Relaxed structures from a DFT study of P substituting for Si at the Σ5 (310)[001] symmetric tilt grain boundary in fluorite CoSi2

They can include metastable forms and reference structures, such as a clean host or a free molecule. Learned potentials proposed many of the starting structures, and made any amorphous part.

A bicrystal and its third vector (Co58PSi115), relaxed in r2SCAN:
174
Lattice="10.6311 0 0.0007 0 8.4046 0.0029 0.0017 0.0087 24.8063" pbc="T T T"
Co 2.727 0.784 0.029
Si 3.656 7.068 0.007
Co 8.014 0.846 0.063
Si 0.06 6.966 0.959
Si 1.294 2.668 1.146
Si 9.299 2.706 1.141
Si 6.719 2.503 1.174
Si 3.936 2.689 1.155
Co 5.468 6.504 1.215
Co 7.833 4.405 1.832
Si 4.039 0.045 1.969
Si 6.633 0.031 1.978
Si 9.232 0.234 1.963
Si 1.421 0.257 1.953
Co 2.625 4.324 1.968
Co 5.313 1.776 2.72
Co 10.604 1.851 2.802
Si 1.356 5.993 2.818
Si 9.259 5.999 2.781
Si 3.975 5.966 2.873
Si 6.676 6.005 3.004
Si 9.235 3.53 3.614
Co 2.654 7.717 3.632
Si 1.339 3.507 3.662
Si 3.98 3.472 3.667
Si 6.615 3.482 3.655
Co 7.999 7.726 3.668
Co 10.596 5.186 4.443
Si 1.314 0.986 4.489
Si 3.998 0.982 4.494
Si 6.621 0.976 4.501
Si 9.304 1.006 4.508
Co 5.303 5.147 4.56
Co 2.658 2.645 5.341
Co 7.948 2.663 5.32
Si 1.315 6.862 5.318
Si 3.981 6.864 5.333
Si 9.303 6.872 5.34
Si 6.635 6.876 5.368
Si 1.318 4.353 6.14
Co 5.304 0.15 6.2
Co 10.622 0.147 6.169
Si 3.97 4.317 6.209
Si 6.645 4.333 6.214
Si 9.291 4.348 6.162
Si 1.317 1.828 7.023
Si 9.284 1.836 7.029
Co 2.651 6.024 7.011
Co 7.972 6.04 7.019
Si 3.961 1.812 7.059
Si 6.647 1.825 7.065
Co 0.01 3.53 7.845
Si 1.33 7.705 7.806
Si 9.269 7.742 7.839
Co 5.314 3.507 7.914
Si 3.98 7.696 7.872
Si 6.624 7.7 7.889
Si 1.303 5.236 8.678
Si 3.941 5.168 8.695
Si 6.69 5.171 8.69
Si 9.349 5.254 8.657
Co 2.586 0.943 8.762
Co 7.969 0.974 8.779
Si 3.894 2.7 9.482
Si 9.327 2.66 9.508
Co 0.003 7.054 9.543
Si 1.281 2.676 9.556
Si 6.671 2.751 9.641
Co 5.308 6.793 9.615
Si 3.972 0.092 10.342
Co 8.151 4.391 10.35
Si 6.595 0.095 10.371
Co 2.566 4.363 10.429
Si 1.294 0.283 10.597
Si 9.266 0.277 10.585
Co 5.178 1.847 11.127
Si 1.375 6.216 11.093
Si 9.223 6.236 11.097
Si 6.683 5.887 11.175
Si 3.902 6.064 11.168
Co 10.561 2.065 11.398
Co 0.015 4.672 11.967
Co 6.579 3.626 12.223
Si 4.249 3.778 12.207
Si 1.778 3.147 12.293
Si 8.813 3.292 12.332
Si 3.38 1.263 12.382
Si 6.981 1.344 12.401
Co 7.895 7.627 12.434
Co 2.618 7.563 12.469
P 10.582 1.413 13.454
Si 1.326 5.718 13.541
Si 9.329 5.761 13.543
Co 5.17 1.899 13.613
Si 6.693 5.723 13.552
Si 3.908 5.907 13.576
Co 2.772 4.005 14.232
Si 9.19 8.171 14.342
Co 8.017 4.083 14.355
Si 1.412 8.189 14.358
Si 4.004 8.382 14.38
Si 6.584 8.372 14.368
Co 5.317 6.635 15.12
Si 1.387 2.425 15.208
Si 9.27 2.429 15.224
Co 0.02 6.59 15.187
Si 6.65 2.457 15.268
Si 3.965 2.418 15.398
Co 7.976 0.712 16.023
Si 1.385 4.906 16.013
Si 4.009 4.937 16.049
Co 2.634 0.7 16.061
Si 6.656 4.948 16.059
Si 9.293 4.924 16.053
Co 0.031 3.233 16.825
Si 1.324 7.426 16.902
Si 4.011 7.447 16.897
Si 6.632 7.443 16.888
Si 9.315 7.445 16.886
Co 5.329 3.281 16.955
Si 1.331 1.553 17.738
Si 6.652 1.563 17.732
Si 9.309 1.563 17.716
Co 2.68 5.764 17.713
Co 7.972 5.782 17.733
Si 3.996 1.551 17.765
Si 1.341 4.071 18.544
Si 9.307 4.066 18.521
Si 3.985 4.093 18.611
Si 6.662 4.108 18.604
Co 0.006 8.285 18.567
Co 5.328 8.279 18.594
Co 2.659 2.387 19.419
Co 7.98 2.402 19.415
Si 1.348 6.596 19.411
Si 9.308 6.602 19.412
Si 3.992 6.598 19.454
Si 6.663 6.61 19.451
Si 1.36 0.685 20.245
Si 9.303 0.719 20.218
Co 10.619 4.892 20.206
Si 4.013 0.732 20.288
Si 6.645 0.734 20.273
Co 5.317 4.91 20.315
Si 1.281 3.179 21.054
Si 9.332 3.193 21.075
Si 3.929 3.261 21.102
Si 6.696 3.26 21.105
Co 8.029 7.483 21.149
Co 2.676 7.455 21.162
Si 1.323 5.761 21.837
Si 6.733 5.726 21.887
Si 9.333 5.741 21.904
Co 0.002 1.387 21.95
Co 5.317 1.641 22.026
Si 3.964 5.677 22.041
Si 6.658 8.333 22.743
Co 2.459 4.058 22.767
Co 8.078 4.072 22.841
Si 4.031 8.329 22.774
Si 1.357 8.14 22.961
Si 9.353 8.127 22.968
Si 1.409 2.19 23.509
Si 9.253 2.204 23.5
Co 5.451 6.579 23.531
Si 6.734 2.367 23.573
Si 3.938 2.554 23.581
Co 0.081 6.309 23.689
Co 10.61 3.752 24.354
Si 6.381 4.654 24.612
Co 4.043 4.803 24.633
Si 8.873 5.32 24.73
Si 1.802 5.168 24.781
Si 7.249 7.165 24.783
